Relaxed structures: Fm-3m SrF2(110) on Cmc21 K2S3(100)

3 cells of SrF2(110) on 1 of K2S3(100), with [1-1-2] along [001]; the film is strained by +3.9% and −1.3% in the plane and −1.0% along its normal. The learned potential PET-MAD placed the film on the substrate, for up to three pairs of terminations. DFT then relaxed up to 6 Å on each side of the interface, with the rest of the substrate held and the rest of the film rigid, and the same atoms of each slab alone.

The interface (54 F, 20 K, 30 S and 27 Sr atoms), relaxed in r2SCAN+rVV10:
131
Lattice="7.3464 0 0 0 9.8714 0 0 0 50.4" pbc="T T F"
S 6.411 2.922 6.939
S 2.736 6.957 6.937
K 1.833 4.072 8.287
K 5.508 5.798 8.288
S 5.129 2.711 8.541
S 1.448 7.155 8.535
K 0.076 0.631 8.777
K 3.741 9.236 8.79
S 6.176 3.322 10.251
S 2.492 6.549 10.251
S 2.518 1.7 10.507
S 6.189 8.175 10.504
K 5.321 1.024 12.219
S 1.316 2.064 12.186
K 3.693 4.239 12.177
K 0.023 5.631 12.179
S 4.992 7.804 12.185
K 1.644 8.848 12.223
S 2.488 1.582 13.854
S 6.161 8.29 13.854
S 6.161 3.354 14.163
S 2.488 6.518 14.163
K 7.337 0.734 15.826
S 4.983 2.903 15.826
K 1.631 3.902 15.826
K 5.304 5.969 15.826
S 1.31 6.968 15.826
K 3.664 9.138 15.826
S 6.161 3.354 17.49
S 2.488 6.518 17.49
S 2.488 1.582 17.799
S 6.161 8.29 17.799
K 5.3 1.025 19.384
K 1.662 8.828 19.436
S 1.292 2.039 19.457
K 3.608 4.22 19.523
K 0.06 5.599 19.55
S 5.033 7.823 19.498
S 2.51 1.665 21.113
S 6.314 8.224 21.122
S 6.04 3.328 21.338
S 2.607 6.524 21.484
K 3.781 9.227 22.625
K 0.153 0.778 22.914
S 1.477 7.165 23.113
S 5.202 2.84 23.171
K 5.568 5.931 23.249
S 6.698 3.283 24.547
S 2.767 7.259 24.752
K 2.431 4.044 25.062
F 3.631 2.877 27.113
F 1.157 4.522 27.226
F 6.216 6.133 27.349
Sr 6.085 3.678 27.433
Sr 1.205 7.032 27.436
F 1.283 9.485 27.356
Sr 3.636 0.371 27.501
F 5.907 1.243 27.459
F 3.57 7.849 27.479
Sr 7.312 0.407 29.295
F 0.014 2.903 29.342
Sr 2.412 3.697 29.275
F 4.817 4.465 29.334
F 2.416 6.146 29.348
Sr 4.892 6.963 29.299
F 2.428 1.24 29.366
F 7.305 7.807 29.372
F 4.889 9.445 29.411
F 3.663 2.886 31.345
F 1.189 4.486 31.344
F 1.224 9.468 31.35
Sr 3.65 0.394 31.392
F 6.087 1.213 31.357
Sr 6.097 3.683 31.377
F 6.12 6.156 31.351
Sr 1.206 6.977 31.376
F 3.63 7.769 31.356
Sr 7.324 0.394 33.375
F 2.412 1.203 33.374
F 7.34 2.877 33.375
Sr 2.426 3.684 33.375
F 4.861 4.493 33.374
F 2.442 6.167 33.375
Sr 4.875 6.975 33.375
F 7.309 7.784 33.374
F 4.891 9.458 33.375
Sr 3.651 0.394 35.396
F 6.085 1.203 35.395
F 3.666 2.877 35.395
Sr 6.099 3.684 35.396
F 1.188 4.493 35.395
F 6.115 6.167 35.395
Sr 1.202 6.975 35.396
F 3.636 7.784 35.395
F 1.218 9.458 35.395
Sr 7.324 0.394 37.417
F 2.412 1.203 37.416
F 7.34 2.877 37.416
Sr 2.426 3.684 37.417
F 4.861 4.493 37.416
F 2.442 6.167 37.416
Sr 4.875 6.975 37.417
F 7.309 7.784 37.416
F 4.891 9.458 37.416
Sr 3.651 0.393 39.413
F 3.668 2.879 39.45
Sr 6.1 3.683 39.413
F 6.117 6.169 39.45
Sr 1.202 6.974 39.413
F 1.219 9.459 39.45
F 6.089 1.198 39.45
F 1.192 4.488 39.45
F 3.64 7.779 39.45
F 2.41 1.206 41.432
F 7.343 2.87 41.431
F 4.859 4.497 41.432
F 2.445 6.161 41.431
F 7.308 7.787 41.432
F 4.894 9.451 41.431
Sr 7.324 0.392 41.53
Sr 2.426 3.682 41.53
Sr 4.875 6.973 41.53
Sr 3.652 0.39 43.315
Sr 6.101 3.681 43.315
Sr 1.204 6.971 43.315
F 5.994 1.24 43.453
F 3.768 2.831 43.451
F 1.096 4.531 43.453
F 6.216 6.121 43.451
F 3.545 7.821 43.453
F 1.319 9.412 43.451

The strained slab of Fm-3m SrF2(110) alone (54 F and 27 Sr atoms), relaxed in r2SCAN+rVV10:
81
Lattice="7.3464 0 0 0 9.8714 0 0 0 30.24" pbc="T T F"
F 5.994 1.239 7.062
F 3.767 2.83 7.063
F 1.096 4.529 7.061
F 6.216 6.121 7.066
F 3.544 7.82 7.064
F 1.319 9.411 7.065
Sr 3.653 0.389 7.2
Sr 6.102 3.68 7.201
Sr 1.204 6.97 7.201
Sr 7.324 0.392 8.983
Sr 2.428 3.681 8.983
Sr 4.875 6.972 8.985
F 2.411 1.205 9.082
F 7.345 2.87 9.085
F 4.86 4.496 9.084
F 2.446 6.159 9.085
F 7.309 7.787 9.083
F 4.895 9.45 9.084
Sr 3.651 0.393 11.103
F 6.088 1.198 11.068
F 3.667 2.879 11.068
Sr 6.101 3.683 11.103
F 1.19 4.489 11.068
F 6.116 6.17 11.068
Sr 1.202 6.973 11.103
F 3.64 7.779 11.067
F 1.219 9.46 11.068
Sr 7.324 0.393 13.101
F 2.412 1.202 13.1
F 7.34 2.876 13.1
Sr 2.426 3.684 13.101
F 4.861 4.493 13.1
F 2.442 6.167 13.1
Sr 4.875 6.974 13.101
F 7.31 7.783 13.1
F 4.891 9.457 13.1
Sr 3.651 0.393 15.121
F 6.085 1.202 15.12
F 3.667 2.876 15.121
Sr 6.099 3.684 15.121
F 1.188 4.493 15.12
F 6.115 6.167 15.121
Sr 1.202 6.974 15.121
F 3.636 7.783 15.12
F 1.218 9.457 15.121
Sr 7.324 0.393 17.142
F 2.412 1.202 17.141
F 7.34 2.876 17.141
Sr 2.426 3.684 17.142
F 4.861 4.493 17.141
F 2.442 6.167 17.141
Sr 4.875 6.974 17.142
F 7.31 7.783 17.141
F 4.891 9.457 17.141
Sr 3.651 0.393 19.139
Sr 6.1 3.683 19.139
Sr 1.202 6.973 19.139
F 6.089 1.197 19.176
F 3.668 2.878 19.175
F 1.192 4.488 19.176
F 6.117 6.169 19.175
F 3.641 7.778 19.176
F 1.219 9.459 19.175
F 2.411 1.206 21.158
F 7.343 2.87 21.156
F 4.859 4.496 21.158
F 2.445 6.16 21.156
F 7.308 7.787 21.158
F 4.894 9.451 21.156
Sr 7.324 0.391 21.255
Sr 2.426 3.682 21.255
Sr 4.875 6.972 21.255
Sr 3.652 0.39 23.04
Sr 6.101 3.68 23.04
Sr 1.204 6.971 23.04
F 5.994 1.24 23.179
F 3.768 2.83 23.177
F 1.096 4.53 23.179
F 6.216 6.121 23.177
F 3.545 7.821 23.179
F 1.319 9.412 23.177
